Relaxed structures from a DFT study of the etch step *HfCl + HCl(g) → *HfCl-Cl + H (on 1 O) (HCl splitting its H-Cl bond; once the site has reacted with 1 HCl) on bare monoclinic HfO2(001)

They can include metastable forms and reference structures, such as a clean host or a free molecule. Learned potentials proposed many of the starting structures, and made any amorphous part.

A slab (ClHHf32O64), relaxed in r2SCAN+rVV10 with the first 24 atoms held:
98
Lattice="10.179 0 0 0 10.3684 0 0 0 22.5" pbc="T T F"
O 4.043 3.686 6
O 9.132 3.686 6
O 4.043 8.87 6
O 9.132 8.87 6
O 1.29 1.035 6.263
O 6.38 1.035 6.263
O 1.29 6.219 6.263
O 6.38 6.219 6.263
Hf 2.806 4.949 6.895
Hf 7.896 4.949 6.895
Hf 2.806 10.133 6.895
Hf 7.896 10.133 6.895
Hf 0.106 2.399 7.099
Hf 5.196 2.399 7.099
Hf 0.106 7.583 7.099
Hf 5.196 7.583 7.099
O 1.55 3.67 7.667
O 6.64 3.67 7.667
O 1.55 8.854 7.667
O 6.64 8.854 7.667
O 3.633 1.3 7.998
O 8.723 1.3 7.998
O 3.633 6.484 7.998
O 8.723 6.484 7.998
O 3.924 3.975 8.598
O 9.016 3.958 8.586
O 3.927 9.147 8.601
O 9.02 9.154 8.566
O 0.875 1.602 8.985
O 5.963 1.59 8.999
O 0.876 6.78 8.974
O 5.963 6.776 8.987
Hf 2.467 2.809 9.471
Hf 7.552 2.816 9.473
Hf 2.465 7.99 9.475
Hf 7.568 7.986 9.452
Hf 4.753 0.221 9.835
Hf 9.829 0.237 9.808
Hf 4.73 5.435 9.824
Hf 9.854 5.403 9.81
O 1.235 4.151 10.309
O 6.3 4.178 10.299
O 6.296 9.307 10.325
O 1.251 9.385 10.273
O 3.198 1.309 10.736
O 8.268 1.308 10.73
O 3.182 6.484 10.71
O 8.3 6.487 10.704
O 8.696 9.039 11.112
O 3.586 3.846 11.213
O 8.652 3.839 11.187
O 3.61 9.044 11.228
O 0.503 6.196 11.598
O 0.443 1.008 11.658
O 5.535 0.981 11.689
O 5.557 6.227 11.69
Hf 7.119 4.924 12.095
Hf 2.068 4.981 12.119
Hf 7.156 10.1 12.11
Hf 2.051 10.151 12.1
Hf 9.466 7.587 12.389
Hf 9.364 2.347 12.492
Hf 4.304 2.366 12.475
Hf 4.399 7.643 12.539
O 5.861 3.591 12.947
O 0.908 8.717 12.863
O 0.682 3.729 12.972
O 5.953 8.845 13.117
O 7.949 6.439 13.293
O 2.927 6.469 13.33
O 7.873 1.181 13.365
O 2.726 1.329 13.351
O 8.428 9.006 13.713
O 8.187 3.872 13.861
O 3.086 3.96 13.9
O 3.142 9.178 13.946
O 0.168 6.714 14.211
O 0.026 1.586 14.3
O 5.119 1.526 14.384
O 5.259 6.838 14.431
Hf 7.051 7.715 14.737
Hf 1.472 2.875 14.787
Hf 1.602 7.999 14.806
Hf 6.608 2.826 14.861
Hf 9.214 5.282 14.938
Hf 3.955 5.474 15.039
Hf 8.93 0.192 15.076
Hf 3.65 0.46 15.109
O 0.435 9.405 15.567
O 5.417 4.184 15.681
O 0.417 4.175 15.794
O 7.817 1.671 15.93
O 7.936 6.37 15.908
O 2.661 6.652 15.924
O 2.528 1.721 16.007
O 7.45 9.293 16.025
H 6.855 9.63 16.707
Cl 4.485 9.432 16.89

A slab (ClHHf32O64), relaxed in r2SCAN+rVV10 with the first 24 atoms held:
98
Lattice="10.179 0 0 0 10.3684 0 0 0 22.5" pbc="T T F"
O 4.043 3.686 6
O 9.132 3.686 6
O 4.043 8.87 6
O 9.132 8.87 6
O 1.29 1.035 6.263
O 6.38 1.035 6.263
O 1.29 6.219 6.263
O 6.38 6.219 6.263
Hf 2.806 4.949 6.895
Hf 7.896 4.949 6.895
Hf 2.806 10.133 6.895
Hf 7.896 10.133 6.895
Hf 0.106 2.399 7.099
Hf 5.196 2.399 7.099
Hf 0.106 7.583 7.099
Hf 5.196 7.583 7.099
O 1.55 3.67 7.667
O 6.64 3.67 7.667
O 1.55 8.854 7.667
O 6.64 8.854 7.667
O 3.633 1.3 7.998
O 8.723 1.3 7.998
O 3.633 6.484 7.998
O 8.723 6.484 7.998
O 3.927 3.966 8.588
O 9.016 3.968 8.583
O 3.929 9.149 8.584
O 9.012 9.153 8.597
O 0.872 1.597 8.988
O 5.968 1.591 8.973
O 0.872 6.781 8.996
O 5.968 6.774 8.984
Hf 2.474 2.803 9.47
Hf 7.558 2.806 9.462
Hf 2.468 7.994 9.463
Hf 7.552 7.995 9.477
Hf 4.749 0.236 9.81
Hf 9.832 0.24 9.821
Hf 4.744 5.418 9.821
Hf 9.837 5.41 9.823
O 1.227 4.16 10.301
O 6.307 4.154 10.303
O 6.315 9.348 10.302
O 1.222 9.354 10.292
O 3.198 1.298 10.707
O 8.281 1.304 10.711
O 3.188 6.498 10.724
O 8.278 6.489 10.744
O 8.69 3.848 11.159
O 3.6 3.856 11.187
O 3.574 9.033 11.18
O 8.671 9.02 11.211
O 5.588 1.043 11.62
O 5.554 6.212 11.647
O 0.466 1.011 11.667
O 0.433 6.158 11.687
Hf 2.038 4.919 12.122
Hf 7.157 4.953 12.092
Hf 2.038 10.115 12.088
Hf 7.149 10.152 12.11
Hf 4.419 2.426 12.467
Hf 9.426 2.419 12.479
Hf 4.287 7.547 12.459
Hf 9.394 7.542 12.499
O 0.789 8.764 12.937
O 0.851 3.576 13.005
O 5.935 3.646 12.987
O 5.795 8.895 12.97
O 7.996 1.235 13.321
O 2.876 1.26 13.299
O 2.8 6.402 13.34
O 7.837 6.458 13.39
O 8.264 3.962 13.791
O 3.211 3.868 13.859
O 3.12 9.087 13.878
O 8.194 9.089 13.88
O 0.144 1.576 14.344
O 5.284 1.581 14.29
O 5.153 6.753 14.275
O 0.057 6.701 14.376
Hf 1.87 2.49 14.684
Hf 1.529 8.004 14.843
Hf 6.599 8.044 14.793
Hf 6.738 2.935 14.942
Hf 4.134 0.149 14.969
Hf 9.03 0.241 15.014
Hf 3.881 5.466 15.045
Hf 8.77 5.55 15.108
O 5.337 4.204 15.641
O 0.349 9.359 15.672
O 5.507 9.345 15.775
O 2.848 1.289 15.92
O 7.757 1.392 15.93
O 2.733 6.832 15.945
O 7.717 6.918 15.974
Cl 0.946 4.252 16.225
O 8.018 4.065 16.356
H 8.478 3.445 16.928

A slab (ClHHf32O64), relaxed in r2SCAN+rVV10 with the first 24 atoms held:
98
Lattice="10.179 0 0 0 10.3684 0 0 0 25" pbc="T T F"
O 4.043 3.686 6
O 9.132 3.686 6
O 4.043 8.87 6
O 9.132 8.87 6
O 1.29 1.035 6.263
O 6.38 1.035 6.263
O 1.29 6.219 6.263
O 6.38 6.219 6.263
Hf 2.806 4.949 6.895
Hf 7.896 4.949 6.895
Hf 2.806 10.133 6.895
Hf 7.896 10.133 6.895
Hf 0.106 2.399 7.099
Hf 5.196 2.399 7.099
Hf 0.106 7.583 7.099
Hf 5.196 7.583 7.099
O 1.55 3.67 7.667
O 6.64 3.67 7.667
O 1.55 8.854 7.667
O 6.64 8.854 7.667
O 3.633 1.3 7.998
O 8.723 1.3 7.998
O 3.633 6.484 7.998
O 8.723 6.484 7.998
O 3.925 3.975 8.598
O 9.016 3.958 8.586
O 3.927 9.147 8.601
O 9.021 9.154 8.566
O 0.875 1.602 8.985
O 5.964 1.59 9
O 0.876 6.779 8.974
O 5.963 6.776 8.988
Hf 2.468 2.808 9.47
Hf 7.553 2.815 9.473
Hf 2.465 7.989 9.474
Hf 7.569 7.985 9.452
Hf 4.754 0.22 9.835
Hf 9.83 0.236 9.808
Hf 4.731 5.435 9.825
Hf 9.854 5.403 9.81
O 1.236 4.15 10.309
O 6.301 4.178 10.299
O 6.296 9.306 10.325
O 1.251 9.384 10.272
O 3.198 1.308 10.736
O 8.268 1.307 10.73
O 3.181 6.482 10.709
O 8.3 6.486 10.705
O 8.697 9.038 11.112
O 3.587 3.845 11.212
O 8.652 3.839 11.187
O 3.611 9.043 11.227
O 0.503 6.194 11.599
O 0.443 1.007 11.658
O 5.535 0.979 11.689
O 5.557 6.227 11.69
Hf 7.119 4.924 12.095
Hf 2.069 4.981 12.119
Hf 2.052 10.15 12.099
Hf 7.157 10.1 12.11
Hf 9.466 7.586 12.389
Hf 9.365 2.346 12.492
Hf 4.305 2.365 12.475
Hf 4.4 7.643 12.541
O 5.862 3.591 12.947
O 0.909 8.717 12.863
O 0.683 3.728 12.972
O 5.954 8.845 13.117
O 7.95 6.439 13.293
O 2.928 6.468 13.33
O 7.874 1.181 13.365
O 2.727 1.327 13.351
O 8.429 9.005 13.713
O 8.188 3.872 13.861
O 3.087 3.958 13.9
O 3.144 9.177 13.945
O 0.169 6.713 14.212
O 0.028 1.585 14.3
O 5.12 1.525 14.384
O 5.26 6.839 14.432
Hf 7.052 7.715 14.737
Hf 1.473 2.875 14.787
Hf 1.603 7.999 14.806
Hf 6.609 2.825 14.861
Hf 9.214 5.281 14.938
Hf 3.956 5.473 15.039
Hf 8.93 0.192 15.076
Hf 3.651 0.459 15.109
O 0.437 9.405 15.566
O 5.418 4.183 15.681
O 0.417 4.174 15.794
O 7.818 1.67 15.931
O 7.936 6.37 15.908
O 2.663 6.652 15.924
O 2.529 1.721 16.006
O 7.451 9.293 16.025
H 6.86 9.627 16.711
Cl 4.484 9.429 16.889

A slab (Cl2H2Hf32O64), relaxed in r2SCAN+rVV10 with the first 24 atoms held:
100
Lattice="10.179 0 0 0 10.3684 0 0 0 25" pbc="T T F"
O 4.043 3.686 6
O 9.132 3.686 6
O 4.043 8.87 6
O 9.132 8.87 6
O 1.29 1.035 6.263
O 6.38 1.035 6.263
O 1.29 6.219 6.263
O 6.38 6.219 6.263
Hf 2.806 4.949 6.895
Hf 7.896 4.949 6.895
Hf 2.806 10.133 6.895
Hf 7.896 10.133 6.895
Hf 0.106 2.399 7.099
Hf 5.196 2.399 7.099
Hf 0.106 7.583 7.099
Hf 5.196 7.583 7.099
O 1.55 3.67 7.667
O 6.64 3.67 7.667
O 1.55 8.854 7.667
O 6.64 8.854 7.667
O 3.633 1.3 7.998
O 8.723 1.3 7.998
O 3.633 6.484 7.998
O 8.723 6.484 7.998
O 3.925 3.973 8.597
O 9.015 3.958 8.588
O 3.928 9.148 8.597
O 9.02 9.154 8.567
O 0.875 1.602 8.986
O 5.963 1.59 8.999
O 0.875 6.78 8.975
O 5.964 6.777 8.988
Hf 2.468 2.808 9.47
Hf 7.552 2.815 9.474
Hf 2.466 7.99 9.472
Hf 7.568 7.986 9.453
Hf 4.752 0.22 9.833
Hf 9.83 0.237 9.809
Hf 4.733 5.433 9.824
Hf 9.852 5.404 9.811
O 1.236 4.152 10.307
O 6.303 4.177 10.3
O 6.296 9.308 10.323
O 1.25 9.384 10.271
O 3.197 1.309 10.74
O 8.268 1.309 10.732
O 3.181 6.48 10.706
O 8.298 6.487 10.708
O 8.695 9.039 11.115
O 3.589 3.844 11.21
O 8.654 3.84 11.191
O 3.61 9.043 11.213
O 0.498 6.191 11.603
O 0.444 1.008 11.659
O 5.534 0.979 11.687
O 5.555 6.221 11.69
Hf 7.118 4.92 12.102
Hf 2.07 4.982 12.113
Hf 2.052 10.146 12.097
Hf 7.157 10.104 12.109
Hf 9.458 7.584 12.394
Hf 9.366 2.347 12.494
Hf 4.306 2.366 12.474
Hf 4.401 7.646 12.531
O 5.872 3.571 12.943
O 0.901 8.716 12.858
O 0.692 3.721 12.97
O 5.951 8.852 13.111
O 7.941 6.438 13.303
O 2.923 6.474 13.321
O 7.881 1.179 13.369
O 2.729 1.325 13.364
O 8.424 9.003 13.72
O 8.19 3.872 13.87
O 3.092 3.956 13.892
O 3.139 9.183 13.907
O 0.163 6.716 14.216
O 0.041 1.583 14.299
O 5.131 1.509 14.385
O 5.251 6.853 14.415
Hf 7.039 7.729 14.744
Hf 1.474 2.881 14.782
Hf 1.609 7.996 14.799
Hf 6.611 2.82 14.876
Hf 9.202 5.292 14.947
Hf 3.956 5.481 15.022
Hf 8.94 0.194 15.076
Hf 3.66 0.445 15.094
O 5.441 4.227 15.637
O 0.452 9.411 15.563
O 0.416 4.174 15.787
O 7.853 1.683 15.93
O 7.933 6.391 15.917
O 2.641 6.63 15.913
O 2.56 1.738 16.024
O 7.439 9.316 16.024
H 6.869 9.655 16.724
Cl 4.407 9.243 16.769
H 3.739 2.132 17.475
Cl 4.898 2.155 18.069

A slab (Cl2H2Hf32O64), relaxed in r2SCAN+rVV10 with the first 24 atoms held:
100
Lattice="10.179 0 0 0 10.3684 0 0 0 25" pbc="T T F"
O 4.043 3.686 6
O 9.132 3.686 6
O 4.043 8.87 6
O 9.132 8.87 6
O 1.29 1.035 6.263
O 6.38 1.035 6.263
O 1.29 6.219 6.263
O 6.38 6.219 6.263
Hf 2.806 4.949 6.895
Hf 7.896 4.949 6.895
Hf 2.806 10.133 6.895
Hf 7.896 10.133 6.895
Hf 0.106 2.399 7.099
Hf 5.196 2.399 7.099
Hf 0.106 7.583 7.099
Hf 5.196 7.583 7.099
O 1.55 3.67 7.667
O 6.64 3.67 7.667
O 1.55 8.854 7.667
O 6.64 8.854 7.667
O 3.633 1.3 7.998
O 8.723 1.3 7.998
O 3.633 6.484 7.998
O 8.723 6.484 7.998
O 3.925 3.974 8.597
O 9.016 3.958 8.587
O 3.928 9.148 8.597
O 9.02 9.154 8.567
O 0.875 1.602 8.986
O 5.963 1.59 9
O 0.875 6.781 8.976
O 5.963 6.777 8.988
Hf 2.468 2.808 9.47
Hf 7.552 2.815 9.473
Hf 2.467 7.989 9.472
Hf 7.568 7.986 9.453
Hf 4.752 0.22 9.834
Hf 9.83 0.237 9.809
Hf 4.733 5.433 9.824
Hf 9.852 5.404 9.811
O 1.237 4.153 10.305
O 6.304 4.179 10.299
O 6.297 9.309 10.323
O 1.251 9.385 10.27
O 3.197 1.309 10.739
O 8.268 1.308 10.732
O 3.181 6.48 10.706
O 8.298 6.487 10.708
O 8.696 9.039 11.114
O 3.589 3.844 11.21
O 8.655 3.84 11.19
O 3.61 9.043 11.215
O 0.498 6.19 11.603
O 0.444 1.007 11.659
O 5.533 0.978 11.688
O 5.555 6.221 11.69
Hf 7.119 4.921 12.101
Hf 2.07 4.982 12.113
Hf 2.051 10.146 12.097
Hf 7.158 10.104 12.11
Hf 9.459 7.584 12.394
Hf 9.365 2.347 12.493
Hf 4.306 2.366 12.475
Hf 4.401 7.646 12.533
O 5.874 3.571 12.941
O 0.902 8.714 12.858
O 0.694 3.719 12.968
O 5.951 8.852 13.112
O 7.941 6.438 13.303
O 2.923 6.472 13.322
O 7.88 1.18 13.368
O 2.728 1.324 13.363
O 8.424 9.004 13.719
O 8.192 3.872 13.868
O 3.094 3.955 13.894
O 3.14 9.18 13.911
O 0.163 6.715 14.216
O 0.04 1.584 14.299
O 5.129 1.511 14.386
O 5.251 6.852 14.418
Hf 7.039 7.728 14.745
Hf 1.474 2.88 14.78
Hf 1.608 7.995 14.8
Hf 6.613 2.82 14.873
Hf 9.202 5.291 14.948
Hf 3.957 5.479 15.026
Hf 8.939 0.194 15.077
Hf 3.66 0.444 15.094
O 5.443 4.223 15.639
O 0.45 9.409 15.562
O 0.417 4.174 15.785
O 7.849 1.681 15.93
O 7.932 6.39 15.917
O 2.644 6.633 15.915
O 2.556 1.733 16.023
O 7.446 9.313 16.027
H 6.879 9.646 16.732
Cl 4.424 9.265 16.779
H 3.676 2.141 17.486
Cl 4.8 2.214 18.143
